Relaxed structures from a DFT study of these cases:
- pinacolborane adsorbed on bare Ru(0001)
- the reaction HBpin → B(pin)* + H* (HBpin = pinacolborane) on bare Ru(0001)
- the reaction HBpin → C6H12BO2* + H* (by C-H scission; HBpin = pinacolborane) on bare Ru(0001)

They can include metastable forms and reference structures, such as a clean host or a free molecule. Learned potentials proposed many of the starting structures, and made any amorphous part.

A slab (BC6H13O2Ru64), relaxed in r2SCAN+rVV10 with the first 32 atoms held:
86
Lattice="10.788 0 0 -5.394 9.3427 0 0 0 27.5" pbc="T T F"
Ru 0 1.557 6
Ru 2.697 1.557 6
Ru 5.394 1.557 6
Ru 8.091 1.557 6
Ru -1.348 3.893 6
Ru 1.348 3.893 6
Ru 4.045 3.893 6
Ru 6.743 3.893 6
Ru -2.697 6.228 6
Ru 0 6.228 6
Ru 2.697 6.228 6
Ru 5.394 6.228 6
Ru -4.045 8.564 6
Ru -1.348 8.564 6
Ru 1.348 8.564 6
Ru 4.045 8.564 6
Ru 1.348 0.779 8.126
Ru 4.045 0.779 8.126
Ru 6.743 0.779 8.126
Ru 9.44 0.779 8.126
Ru 0 3.114 8.126
Ru 2.697 3.114 8.126
Ru 5.394 3.114 8.126
Ru 8.091 3.114 8.126
Ru -1.348 5.45 8.126
Ru 1.348 5.45 8.126
Ru 4.045 5.45 8.126
Ru 6.743 5.45 8.126
Ru -2.697 7.786 8.126
Ru 0 7.786 8.126
Ru 2.697 7.786 8.126
Ru 5.394 7.786 8.126
Ru -0.002 1.549 10.244
Ru -1.357 3.898 10.24
Ru 1.349 3.897 10.242
Ru -0.001 6.225 10.245
Ru -1.352 8.567 10.246
Ru 1.348 8.567 10.249
Ru 2.691 1.557 10.254
Ru 5.393 1.556 10.255
Ru 8.097 1.559 10.262
Ru 4.045 3.896 10.26
Ru 6.74 3.893 10.258
Ru -2.695 6.233 10.261
Ru 2.692 6.233 10.257
Ru 5.393 6.228 10.257
Ru -4.046 8.564 10.265
Ru 4.039 8.57 10.258
Ru 1.41 0.757 12.345
Ru 4.066 0.78 12.295
Ru 6.728 0.782 12.299
Ru 2.732 3.139 12.291
Ru 5.39 3.114 12.301
Ru 8.05 3.139 12.294
Ru 4.037 5.447 12.298
Ru -1.367 5.467 12.299
Ru 1.364 5.466 12.298
Ru 6.748 5.45 12.302
Ru -2.688 7.778 12.297
Ru -0.004 7.787 12.302
Ru 2.672 7.783 12.29
Ru 5.39 7.756 12.299
Ru 9.39 0.762 12.354
Ru -0.01 3.174 12.376
B 0.048 1.836 14.011
H -0.05 3.295 14.058
H 5.306 7.902 14.464
O 1.263 1.35 14.561
O 9.752 1.195 14.661
H 3.603 8.049 14.983
H -3.512 8.171 15.171
C 4.639 8.198 15.294
C 10.249 0.293 15.712
C 0.981 0.688 15.837
C -3.453 8.874 16.005
H -2.433 9.257 16.046
H 4.862 7.511 16.114
H 8.379 0.286 16.75
H 0.597 2.629 16.732
H 2.276 2.089 16.797
C 9.41 0.581 16.946
C 1.241 1.762 16.885
H -3.659 8.336 16.933
H 9.42 1.64 17.197
H 9.776 0.009 17.801
H 1.079 1.377 17.892

A slab (BC6H13O2Ru64), relaxed in r2SCAN+rVV10 with the first 32 atoms held:
86
Lattice="10.788 0 0 -5.394 9.3427 0 0 0 27.5" pbc="T T F"
Ru 0 1.557 6
Ru 2.697 1.557 6
Ru 5.394 1.557 6
Ru 8.091 1.557 6
Ru -1.348 3.893 6
Ru 1.348 3.893 6
Ru 4.045 3.893 6
Ru 6.743 3.893 6
Ru -2.697 6.228 6
Ru 0 6.228 6
Ru 2.697 6.228 6
Ru 5.394 6.228 6
Ru -4.045 8.564 6
Ru -1.348 8.564 6
Ru 1.348 8.564 6
Ru 4.045 8.564 6
Ru 1.348 0.779 8.126
Ru 4.045 0.779 8.126
Ru 6.743 0.779 8.126
Ru 9.44 0.779 8.126
Ru 0 3.114 8.126
Ru 2.697 3.114 8.126
Ru 5.394 3.114 8.126
Ru 8.091 3.114 8.126
Ru -1.348 5.45 8.126
Ru 1.348 5.45 8.126
Ru 4.045 5.45 8.126
Ru 6.743 5.45 8.126
Ru -2.697 7.786 8.126
Ru 0 7.786 8.126
Ru 2.697 7.786 8.126
Ru 5.394 7.786 8.126
Ru -0.005 1.561 10.242
Ru 2.701 1.563 10.239
Ru 1.347 3.89 10.244
Ru -0.003 6.231 10.249
Ru 2.696 6.231 10.245
Ru -4.048 8.556 10.244
Ru 5.393 1.558 10.258
Ru 8.088 1.559 10.26
Ru -1.348 3.897 10.257
Ru 4.039 3.898 10.26
Ru 6.739 3.894 10.256
Ru -2.696 6.235 10.259
Ru 5.391 6.228 10.264
Ru -1.359 8.566 10.26
Ru 1.345 8.564 10.255
Ru 4.048 8.564 10.256
Ru 4.079 0.804 12.294
Ru 6.739 0.778 12.301
Ru 9.398 0.803 12.292
Ru -0.022 3.131 12.298
Ru 2.709 3.13 12.299
Ru 5.383 3.117 12.302
Ru 8.094 3.112 12.298
Ru -1.331 5.448 12.29
Ru 4.031 5.442 12.297
Ru 6.738 5.42 12.298
Ru 1.344 5.452 12.302
Ru 0.008 7.788 12.298
Ru 2.669 7.788 12.295
Ru 5.328 7.761 12.346
Ru 1.353 0.838 12.376
Ru -2.655 7.771 12.355
B -4.093 8.843 14.013
H 1.389 0.957 14.059
H 6.902 5.559 14.485
O 5.485 8.346 14.561
O -3.003 8.21 14.662
H -2.2 5.743 15.029
H 4.912 5.806 15.16
C -3.243 5.875 15.324
C -3.491 7.313 15.722
C 5.769 7.683 15.836
C 4.827 6.509 15.991
H 3.799 6.873 16.017
H 7.323 5.195 16.149
H 0.715 0.284 16.742
H -1.625 7.359 16.766
H 4.439 9.056 16.79
H 5.029 5.976 16.923
C 5.48 8.747 16.886
C -2.663 7.635 16.956
H -2.697 8.696 17.196
H -3.019 7.064 17.816
H 5.64 8.361 17.893

A slab (BC6H13O2Ru64), relaxed in r2SCAN+rVV10 with the first 32 atoms held:
86
Lattice="10.788 0 0 -5.394 9.3427 0 0 0 27.5" pbc="T T F"
Ru 0 1.557 6
Ru 2.697 1.557 6
Ru 5.394 1.557 6
Ru 8.091 1.557 6
Ru -1.348 3.893 6
Ru 1.348 3.893 6
Ru 4.045 3.893 6
Ru 6.743 3.893 6
Ru -2.697 6.228 6
Ru 0 6.228 6
Ru 2.697 6.228 6
Ru 5.394 6.228 6
Ru -4.045 8.564 6
Ru -1.348 8.564 6
Ru 1.348 8.564 6
Ru 4.045 8.564 6
Ru 1.348 0.779 8.126
Ru 4.045 0.779 8.126
Ru 6.743 0.779 8.126
Ru 9.44 0.779 8.126
Ru 0 3.114 8.126
Ru 2.697 3.114 8.126
Ru 5.394 3.114 8.126
Ru 8.091 3.114 8.126
Ru -1.348 5.45 8.126
Ru 1.348 5.45 8.126
Ru 4.045 5.45 8.126
Ru 6.743 5.45 8.126
Ru -2.697 7.786 8.126
Ru 0 7.786 8.126
Ru 2.697 7.786 8.126
Ru 5.394 7.786 8.126
Ru 8.09 1.56 10.246
Ru 1.347 3.88 10.223
Ru 6.741 3.893 10.247
Ru -0.005 6.234 10.246
Ru -1.355 8.573 10.249
Ru -0.009 1.56 10.264
Ru 2.703 1.561 10.264
Ru 5.393 1.557 10.257
Ru -1.345 3.901 10.254
Ru 4.04 3.9 10.253
Ru -2.695 6.229 10.252
Ru 2.701 6.236 10.255
Ru 5.39 6.229 10.253
Ru -4.048 8.56 10.262
Ru 1.344 8.558 10.272
Ru 4.043 8.569 10.256
Ru 1.347 0.779 12.304
Ru 4.029 0.797 12.297
Ru 6.739 0.812 12.308
Ru 9.463 0.8 12.289
Ru -0.009 3.104 12.297
Ru 2.7 3.101 12.298
Ru 5.384 3.128 12.3
Ru 8.093 3.131 12.295
Ru -1.381 5.429 12.294
Ru 4.084 5.435 12.296
Ru 6.741 5.45 12.302
Ru -2.723 7.792 12.295
Ru -0.063 7.806 12.341
Ru 2.735 7.804 12.348
Ru 5.402 7.789 12.3
Ru 1.361 5.429 12.379
B 1.282 6.732 14.039
H 1.428 5.283 14.063
H 6.569 0.61 14.377
O 0.059 7.19 14.59
O 2.355 7.407 14.675
H 8.326 0.623 14.812
C 7.317 0.418 15.175
H 4.677 0.3 15.252
C 1.826 8.338 15.685
C 0.346 7.851 15.867
H 7.08 1.14 15.96
C -0.676 8.943 16.09
H -1.665 8.494 16.193
H 0.916 5.943 16.73
H 3.71 8.552 16.674
H -0.802 6.339 16.849
C 0.205 6.751 16.91
C 2.709 8.19 16.911
H 4.942 0.155 17.003
H 2.786 7.15 17.223
H 2.316 8.782 17.74
H 0.364 7.141 17.916

A slab (BC6H13O2Ru64), relaxed in r2SCAN+rVV10 with the first 32 atoms held:
86
Lattice="10.788 0 0 -5.394 9.3427 0 0 0 27.5" pbc="T T F"
Ru 0 1.557 6
Ru 2.697 1.557 6
Ru 5.394 1.557 6
Ru 8.091 1.557 6
Ru -1.348 3.893 6
Ru 1.348 3.893 6
Ru 4.045 3.893 6
Ru 6.743 3.893 6
Ru -2.697 6.228 6
Ru 0 6.228 6
Ru 2.697 6.228 6
Ru 5.394 6.228 6
Ru -4.045 8.564 6
Ru -1.348 8.564 6
Ru 1.348 8.564 6
Ru 4.045 8.564 6
Ru 1.348 0.779 8.126
Ru 4.045 0.779 8.126
Ru 6.743 0.779 8.126
Ru 9.44 0.779 8.126
Ru 0 3.114 8.126
Ru 2.697 3.114 8.126
Ru 5.394 3.114 8.126
Ru 8.091 3.114 8.126
Ru -1.348 5.45 8.126
Ru 1.348 5.45 8.126
Ru 4.045 5.45 8.126
Ru 6.743 5.45 8.126
Ru -2.697 7.786 8.126
Ru 0 7.786 8.126
Ru 2.697 7.786 8.126
Ru 5.394 7.786 8.126
Ru 0.005 1.564 10.242
Ru 8.086 1.559 10.242
Ru -0.001 6.226 10.246
Ru -1.353 8.567 10.248
Ru 1.352 8.569 10.244
Ru 4.042 8.558 10.238
Ru 2.693 1.551 10.258
Ru 5.391 1.556 10.256
Ru -1.347 3.893 10.255
Ru 1.346 3.898 10.267
Ru 4.047 3.899 10.257
Ru 6.74 3.894 10.262
Ru -2.697 6.234 10.256
Ru 2.688 6.231 10.26
Ru 5.392 6.228 10.26
Ru -4.051 8.572 10.261
Ru 1.382 0.75 12.349
Ru 4.06 0.758 12.289
Ru 6.717 0.791 12.298
Ru 2.722 3.129 12.307
Ru 5.405 3.116 12.297
Ru 8.05 3.137 12.291
Ru -0.022 3.194 12.343
Ru -1.365 5.476 12.295
Ru 1.345 5.473 12.297
Ru 4.042 5.467 12.302
Ru 6.74 5.452 12.302
Ru 5.39 7.745 12.292
Ru -2.695 7.782 12.298
Ru -0.001 7.788 12.301
Ru 2.691 7.769 12.299
Ru 9.393 0.745 12.377
B -0.275 1.489 14.01
H 9.332 0.635 14.062
H 2.428 3.227 14.351
O 0.854 0.903 14.646
O -0.496 2.772 14.576
H 3.352 1.722 14.774
C 2.658 2.479 15.143
H 1.208 4.687 15.262
C 1.392 1.826 15.657
C 0.216 2.846 15.853
H 3.157 3.053 15.926
C 0.63 4.281 16.094
H -0.263 4.897 16.208
H 2.552 0.315 16.63
H 9.658 1.368 16.699
H -1.671 3.044 16.837
C 1.725 0.984 16.875
C -0.801 2.39 16.891
H 1.222 4.36 17.009
H 0.875 0.379 17.185
H 2.032 1.621 17.707
H -0.384 2.442 17.897

A slab (BC6H13O2Ru64), relaxed in r2SCAN+rVV10 with the first 32 atoms held:
86
Lattice="10.788 0 0 -5.394 9.3427 0 0 0 27.5" pbc="T T F"
Ru 0 1.557 6
Ru 2.697 1.557 6
Ru 5.394 1.557 6
Ru 8.091 1.557 6
Ru -1.348 3.893 6
Ru 1.348 3.893 6
Ru 4.045 3.893 6
Ru 6.743 3.893 6
Ru -2.697 6.228 6
Ru 0 6.228 6
Ru 2.697 6.228 6
Ru 5.394 6.228 6
Ru -4.045 8.564 6
Ru -1.348 8.564 6
Ru 1.348 8.564 6
Ru 4.045 8.564 6
Ru 1.348 0.779 8.126
Ru 4.045 0.779 8.126
Ru 6.743 0.779 8.126
Ru 9.44 0.779 8.126
Ru 0 3.114 8.126
Ru 2.697 3.114 8.126
Ru 5.394 3.114 8.126
Ru 8.091 3.114 8.126
Ru -1.348 5.45 8.126
Ru 1.348 5.45 8.126
Ru 4.045 5.45 8.126
Ru 6.743 5.45 8.126
Ru -2.697 7.786 8.126
Ru 0 7.786 8.126
Ru 2.697 7.786 8.126
Ru 5.394 7.786 8.126
Ru -0.005 1.563 10.246
Ru 2.695 6.231 10.246
Ru -4.047 8.551 10.223
Ru 1.347 8.566 10.247
Ru 2.701 1.565 10.254
Ru 5.39 1.558 10.254
Ru 8.093 1.558 10.253
Ru -1.355 3.901 10.251
Ru 1.345 3.889 10.272
Ru 4.044 3.898 10.256
Ru 6.74 3.889 10.262
Ru -2.692 6.233 10.263
Ru 0 6.229 10.256
Ru 5.385 6.231 10.264
Ru -1.355 8.572 10.251
Ru 4.049 8.574 10.253
Ru 4.082 0.765 12.296
Ru 6.741 0.78 12.301
Ru 9.406 0.758 12.295
Ru -0.057 3.141 12.342
Ru 5.402 3.117 12.301
Ru 8.065 3.121 12.296
Ru -1.361 5.47 12.299
Ru 1.342 5.488 12.302
Ru 4.065 5.471 12.29
Ru 6.74 5.451 12.304
Ru -2.695 7.774 12.297
Ru -0.007 7.796 12.3
Ru 2.697 7.8 12.296
Ru 5.384 7.777 12.297
Ru 1.358 0.756 12.379
Ru 2.735 3.134 12.351
B 1.293 2.057 14.042
H 1.399 0.602 14.061
H 1.415 5.325 14.451
O 0.074 2.546 14.574
O 2.373 2.699 14.691
H 3.121 5.189 14.973
H -0.553 5.073 15.163
C 2.084 5.046 15.285
C 1.867 3.615 15.727
C 0.348 3.219 15.847
H -1.636 3.991 16.036
C -0.615 4.375 16
H 1.859 5.748 16.091
H 0.734 1.288 16.763
H -0.95 1.82 16.808
H 3.73 3.641 16.774
C 0.084 2.153 16.902
H -0.417 4.919 16.927
C 2.698 3.35 16.971
H 2.685 2.297 17.244
H 2.326 3.941 17.811
H 0.235 2.548 17.908

A slab (BC6H13O2Ru64), relaxed in r2SCAN+rVV10 with the first 32 atoms held:
86
Lattice="10.788 0 0 -5.394 9.3427 0 0 0 27.5" pbc="T T F"
Ru 0 1.557 6
Ru 2.697 1.557 6
Ru 5.394 1.557 6
Ru 8.091 1.557 6
Ru -1.348 3.893 6
Ru 1.348 3.893 6
Ru 4.045 3.893 6
Ru 6.743 3.893 6
Ru -2.697 6.228 6
Ru 0 6.228 6
Ru 2.697 6.228 6
Ru 5.394 6.228 6
Ru -4.045 8.564 6
Ru -1.348 8.564 6
Ru 1.348 8.564 6
Ru 4.045 8.564 6
Ru 1.348 0.779 8.126
Ru 4.045 0.779 8.126
Ru 6.743 0.779 8.126
Ru 9.44 0.779 8.126
Ru 0 3.114 8.126
Ru 2.697 3.114 8.126
Ru 5.394 3.114 8.126
Ru 8.091 3.114 8.126
Ru -1.348 5.45 8.126
Ru 1.348 5.45 8.126
Ru 4.045 5.45 8.126
Ru 6.743 5.45 8.126
Ru -2.697 7.786 8.126
Ru 0 7.786 8.126
Ru 2.697 7.786 8.126
Ru 5.394 7.786 8.126
Ru -0.006 1.554 10.241
Ru -1.36 3.897 10.242
Ru 1.346 3.899 10.236
Ru -0.002 6.224 10.247
Ru -1.35 8.567 10.247
Ru 2.689 1.557 10.257
Ru 5.386 1.557 10.253
Ru 8.097 1.561 10.255
Ru 4.045 3.894 10.26
Ru 6.737 3.893 10.258
Ru -2.698 6.233 10.262
Ru 2.69 6.232 10.262
Ru 5.387 6.23 10.257
Ru -4.042 8.561 10.257
Ru 1.345 8.566 10.25
Ru 4.044 8.568 10.254
Ru 1.361 0.761 12.326
Ru 4.059 0.779 12.3
Ru 6.73 0.779 12.301
Ru 9.397 0.779 12.307
Ru 2.733 3.138 12.291
Ru 5.385 3.113 12.301
Ru 8.066 3.121 12.303
Ru -1.37 5.47 12.299
Ru 1.363 5.465 12.304
Ru 4.035 5.454 12.308
Ru 6.736 5.457 12.303
Ru -2.684 7.777 12.299
Ru -0.007 7.789 12.305
Ru 2.696 7.794 12.297
Ru 5.39 7.758 12.296
Ru -0.025 3.152 12.413
H 0.386 3.569 13.967
B -0.1 2.16 14.284
O 0.884 1.147 14.425
H 3.843 9.033 14.936
H 5.842 7.967 15.177
O -0.844 2.23 15.438
H -3.229 8.313 15.405
C 0.898 0.652 15.808
C -4.229 8.508 15.799
C 9.19 0.024 15.979
H 2.953 1.208 15.965
H 8.205 0.463 16.139
C -0.539 1.074 16.274
C 2.021 1.41 16.496
H 1.841 2.486 16.476
H 3.903 8.493 16.625
H -4.281 8.109 16.815
H 2.135 1.089 17.533
C -0.611 1.512 17.723
H 0.034 2.367 17.915
H 9.151 1.795 17.962
H -0.32 0.693 18.383

A slab (BC6H13O2Ru64), relaxed in r2SCAN+rVV10 with the first 32 atoms held:
86
Lattice="10.788 0 0 -5.394 9.3427 0 0 0 27.5" pbc="T T F"
Ru 0 1.557 6
Ru 2.697 1.557 6
Ru 5.394 1.557 6
Ru 8.091 1.557 6
Ru -1.348 3.893 6
Ru 1.348 3.893 6
Ru 4.045 3.893 6
Ru 6.743 3.893 6
Ru -2.697 6.228 6
Ru 0 6.228 6
Ru 2.697 6.228 6
Ru 5.394 6.228 6
Ru -4.045 8.564 6
Ru -1.348 8.564 6
Ru 1.348 8.564 6
Ru 4.045 8.564 6
Ru 1.348 0.779 8.126
Ru 4.045 0.779 8.126
Ru 6.743 0.779 8.126
Ru 9.44 0.779 8.126
Ru 0 3.114 8.126
Ru 2.697 3.114 8.126
Ru 5.394 3.114 8.126
Ru 8.091 3.114 8.126
Ru -1.348 5.45 8.126
Ru 1.348 5.45 8.126
Ru 4.045 5.45 8.126
Ru 6.743 5.45 8.126
Ru -2.697 7.786 8.126
Ru 0 7.786 8.126
Ru 2.697 7.786 8.126
Ru 5.394 7.786 8.126
Ru -0.001 1.56 10.255
Ru 2.695 1.556 10.251
Ru 5.39 1.557 10.252
Ru 8.087 1.559 10.254
Ru -1.351 3.895 10.258
Ru 1.346 3.896 10.254
Ru 4.043 3.894 10.252
Ru 6.741 3.896 10.253
Ru -2.699 6.229 10.259
Ru -0.002 6.229 10.255
Ru 2.693 6.229 10.251
Ru 5.394 6.229 10.251
Ru -4.048 8.566 10.255
Ru -1.35 8.566 10.261
Ru 1.346 8.566 10.255
Ru 4.043 8.564 10.255
Ru 1.342 0.792 12.301
Ru 4.042 0.794 12.302
Ru 6.74 0.789 12.302
Ru 9.435 0.781 12.303
Ru 0.001 3.112 12.303
Ru 2.695 3.112 12.305
Ru 5.391 3.114 12.304
Ru 8.082 3.111 12.303
Ru -1.353 5.441 12.316
Ru 1.356 5.441 12.299
Ru 6.727 5.443 12.3
Ru 4.041 5.454 12.304
Ru -2.712 7.795 12.314
Ru 0.007 7.794 12.314
Ru 2.706 7.788 12.299
Ru 5.381 7.785 12.299
H -1.512 5.829 14.629
H 0.055 7.987 14.598
H -2.705 8.064 14.574
H 1.179 6.819 15.34
H -0.332 4.96 15.64
H -3.509 6.814 15.565
C 0.419 7.572 15.559
C -3.081 7.815 15.586
H 4.189 0.459 15.689
C -1.174 5.652 15.666
H -3.868 8.536 15.81
H 0.881 8.396 16.1
H -2.002 5.186 16.204
C -0.744 6.963 16.311
C -1.935 7.95 16.565
C 3.892 0.064 16.665
H 3.052 0.655 17.032
H 4.724 0.183 17.36
O -0.31 6.634 17.659
O -2.397 7.547 17.885
B -1.363 6.894 18.49
H -1.376 6.58 19.634

A slab (BC6H13O2Ru64), relaxed in r2SCAN+rVV10 with the first 32 atoms held:
86
Lattice="10.788 0 0 -5.394 9.3427 0 0 0 27.5" pbc="T T F"
Ru 0 1.557 6
Ru 2.697 1.557 6
Ru 5.394 1.557 6
Ru 8.091 1.557 6
Ru -1.348 3.893 6
Ru 1.348 3.893 6
Ru 4.045 3.893 6
Ru 6.743 3.893 6
Ru -2.697 6.228 6
Ru 0 6.228 6
Ru 2.697 6.228 6
Ru 5.394 6.228 6
Ru -4.045 8.564 6
Ru -1.348 8.564 6
Ru 1.348 8.564 6
Ru 4.045 8.564 6
Ru 1.348 0.779 8.126
Ru 4.045 0.779 8.126
Ru 6.743 0.779 8.126
Ru 9.44 0.779 8.126
Ru 0 3.114 8.126
Ru 2.697 3.114 8.126
Ru 5.394 3.114 8.126
Ru 8.091 3.114 8.126
Ru -1.348 5.45 8.126
Ru 1.348 5.45 8.126
Ru 4.045 5.45 8.126
Ru 6.743 5.45 8.126
Ru -2.697 7.786 8.126
Ru 0 7.786 8.126
Ru 2.697 7.786 8.126
Ru 5.394 7.786 8.126
Ru -0.003 1.558 10.256
Ru 2.696 1.558 10.257
Ru 5.39 1.557 10.257
Ru 8.09 1.557 10.254
Ru -1.349 3.894 10.256
Ru 1.348 3.893 10.251
Ru 4.042 3.893 10.254
Ru 6.739 3.895 10.253
Ru -2.699 6.229 10.254
Ru -0.002 6.231 10.251
Ru 2.695 6.23 10.252
Ru 5.393 6.232 10.253
Ru -4.048 8.565 10.263
Ru -1.35 8.567 10.256
Ru 1.345 8.564 10.254
Ru 4.046 8.565 10.252
Ru 1.339 0.787 12.321
Ru 4.056 0.787 12.31
Ru 6.742 0.777 12.303
Ru 9.424 0.779 12.301
Ru -0.01 3.128 12.299
Ru 2.7 3.129 12.3
Ru 5.39 3.119 12.303
Ru 8.09 3.117 12.303
Ru -1.345 5.443 12.299
Ru 6.733 5.445 12.301
Ru 1.343 5.45 12.304
Ru 4.044 5.453 12.304
Ru -2.696 7.775 12.313
Ru 0.008 7.786 12.3
Ru 2.696 7.788 12.304
Ru 5.379 7.777 12.303
H 1.233 0.576 14.488
H -2.646 7.635 14.579
H 3.856 0.546 14.857
H 1.452 2.153 15.307
H 5.697 7.848 15.373
C 1.23 1.097 15.469
C -2.401 7.41 15.634
H -2.593 6.346 15.783
H -1.341 7.608 15.782
C 3.674 0.854 15.897
H 0.222 0.999 15.87
H 3.772 1.938 15.951
C 2.278 0.45 16.35
C 6.051 7.784 16.407
H 4.446 0.401 16.522
C -3.291 8.246 16.527
H 5.987 6.743 16.724
H 5.39 8.378 17.041
O 2.117 0.947 17.706
O -2.889 8.043 17.911
B -3.02 9.243 18.547
H 2.477 0.027 19.722

A slab (BC6H13O2Ru64), relaxed in r2SCAN+rVV10 with the first 32 atoms held:
86
Lattice="10.788 0 0 -5.394 9.3427 0 0 0 27.5" pbc="T T F"
Ru 0 1.557 6
Ru 2.697 1.557 6
Ru 5.394 1.557 6
Ru 8.091 1.557 6
Ru -1.348 3.893 6
Ru 1.348 3.893 6
Ru 4.045 3.893 6
Ru 6.743 3.893 6
Ru -2.697 6.228 6
Ru 0 6.228 6
Ru 2.697 6.228 6
Ru 5.394 6.228 6
Ru -4.045 8.564 6
Ru -1.348 8.564 6
Ru 1.348 8.564 6
Ru 4.045 8.564 6
Ru 1.348 0.779 8.126
Ru 4.045 0.779 8.126
Ru 6.743 0.779 8.126
Ru 9.44 0.779 8.126
Ru 0 3.114 8.126
Ru 2.697 3.114 8.126
Ru 5.394 3.114 8.126
Ru 8.091 3.114 8.126
Ru -1.348 5.45 8.126
Ru 1.348 5.45 8.126
Ru 4.045 5.45 8.126
Ru 6.743 5.45 8.126
Ru -2.697 7.786 8.126
Ru 0 7.786 8.126
Ru 2.697 7.786 8.126
Ru 5.394 7.786 8.126
Ru -0.009 1.554 10.243
Ru 5.387 1.559 10.25
Ru 8.077 1.561 10.229
Ru -1.35 8.565 10.247
Ru 4.04 8.562 10.242
Ru 2.705 1.555 10.256
Ru -1.347 3.887 10.26
Ru 1.346 3.895 10.257
Ru 4.041 3.898 10.262
Ru 6.74 3.9 10.255
Ru -2.699 6.234 10.253
Ru 0 6.229 10.252
Ru 2.693 6.227 10.251
Ru 5.394 6.227 10.256
Ru -4.047 8.564 10.255
Ru 1.352 8.569 10.253
Ru 1.373 0.781 12.311
Ru 4.077 0.773 12.297
Ru 6.718 0.788 12.316
Ru -0.026 3.142 12.302
Ru 2.724 3.134 12.294
Ru 5.39 3.119 12.302
Ru 8.084 3.136 12.302
Ru -1.35 5.459 12.302
Ru 1.346 5.453 12.302
Ru 4.046 5.461 12.306
Ru 6.74 5.456 12.303
Ru -2.687 7.773 12.297
Ru -0.012 7.786 12.305
Ru 2.689 7.766 12.321
Ru 5.394 7.755 12.297
Ru 9.446 0.795 12.397
H 8.131 0.037 13.388
B -0.488 1.12 14.283
O 0.929 1.211 14.386
H -3.088 8.462 15.167
O 9.765 1.129 15.54
H 3.417 1.264 15.477
H 6.012 8.213 15.643
C 1.324 0.92 15.777
H 2.503 2.736 15.824
H 0.28 3.464 15.772
C -3.862 8.764 15.88
C 2.598 1.679 16.07
C 0.039 1.431 16.501
C 0.035 2.94 16.7
H -3.529 8.485 16.881
H -0.965 3.247 17.006
H 2.861 1.582 17.126
H 0.745 3.241 17.471
H 4.962 8.985 17.62
C -0.272 0.705 17.792
H 9.609 1.121 18.231
H 0.543 0.831 18.507

A slab (BC6H13O2Ru64), relaxed in r2SCAN+rVV10 with the first 32 atoms held:
86
Lattice="10.788 0 0 -5.394 9.3427 0 0 0 27.5" pbc="T T F"
Ru 0 1.557 6
Ru 2.697 1.557 6
Ru 5.394 1.557 6
Ru 8.091 1.557 6
Ru -1.348 3.893 6
Ru 1.348 3.893 6
Ru 4.045 3.893 6
Ru 6.743 3.893 6
Ru -2.697 6.228 6
Ru 0 6.228 6
Ru 2.697 6.228 6
Ru 5.394 6.228 6
Ru -4.045 8.564 6
Ru -1.348 8.564 6
Ru 1.348 8.564 6
Ru 4.045 8.564 6
Ru 1.348 0.779 8.126
Ru 4.045 0.779 8.126
Ru 6.743 0.779 8.126
Ru 9.44 0.779 8.126
Ru 0 3.114 8.126
Ru 2.697 3.114 8.126
Ru 5.394 3.114 8.126
Ru 8.091 3.114 8.126
Ru -1.348 5.45 8.126
Ru 1.348 5.45 8.126
Ru 4.045 5.45 8.126
Ru 6.743 5.45 8.126
Ru -2.697 7.786 8.126
Ru 0 7.786 8.126
Ru 2.697 7.786 8.126
Ru 5.394 7.786 8.126
Ru -0.004 1.565 10.242
Ru 2.695 1.57 10.249
Ru 1.348 3.898 10.243
Ru 4.039 3.896 10.241
Ru -4.051 8.553 10.242
Ru 1.349 8.568 10.25
Ru 4.045 8.565 10.242
Ru 5.396 1.552 10.257
Ru 8.086 1.557 10.252
Ru -1.352 3.889 10.251
Ru 6.748 3.894 10.26
Ru -2.694 6.233 10.253
Ru -0.002 6.234 10.259
Ru 2.692 6.232 10.263
Ru 5.391 6.228 10.254
Ru -1.347 8.568 10.256
Ru 1.369 0.722 12.286
Ru 4.023 0.797 12.327
Ru 6.738 0.794 12.301
Ru 2.719 3.078 12.337
Ru 5.427 3.135 12.281
Ru 8.054 3.131 12.296
Ru -0.004 3.178 12.332
Ru -1.375 5.46 12.293
Ru 1.352 5.457 12.31
Ru 4.058 5.453 12.293
Ru 6.744 5.457 12.296
Ru 5.383 7.725 12.286
Ru -2.693 7.756 12.29
Ru -0.012 7.783 12.325
Ru 2.711 7.782 12.324
Ru 9.397 0.765 12.387
H 1.353 7.011 13.391
B -0.111 1.473 13.983
H 9.502 0.752 14.12
H 3.777 1.3 14.261
C 3.07 2.198 14.27
O 1.055 0.79 14.468
O -0.119 2.786 14.535
H 1.957 4.539 14.711
H 3.679 2.93 14.813
C 1.927 1.738 15.187
C 0.909 2.861 15.589
C 1.474 4.258 15.652
H 0.676 4.971 15.859
H 3.135 0.167 15.995
C 2.498 0.969 16.369
H 2.218 4.325 16.45
H -0.302 1.54 16.819
C 0.141 2.536 16.865
H 1.716 0.526 16.983
H 3.107 1.63 16.99
H -0.663 3.264 16.977
H 0.789 2.594 17.739
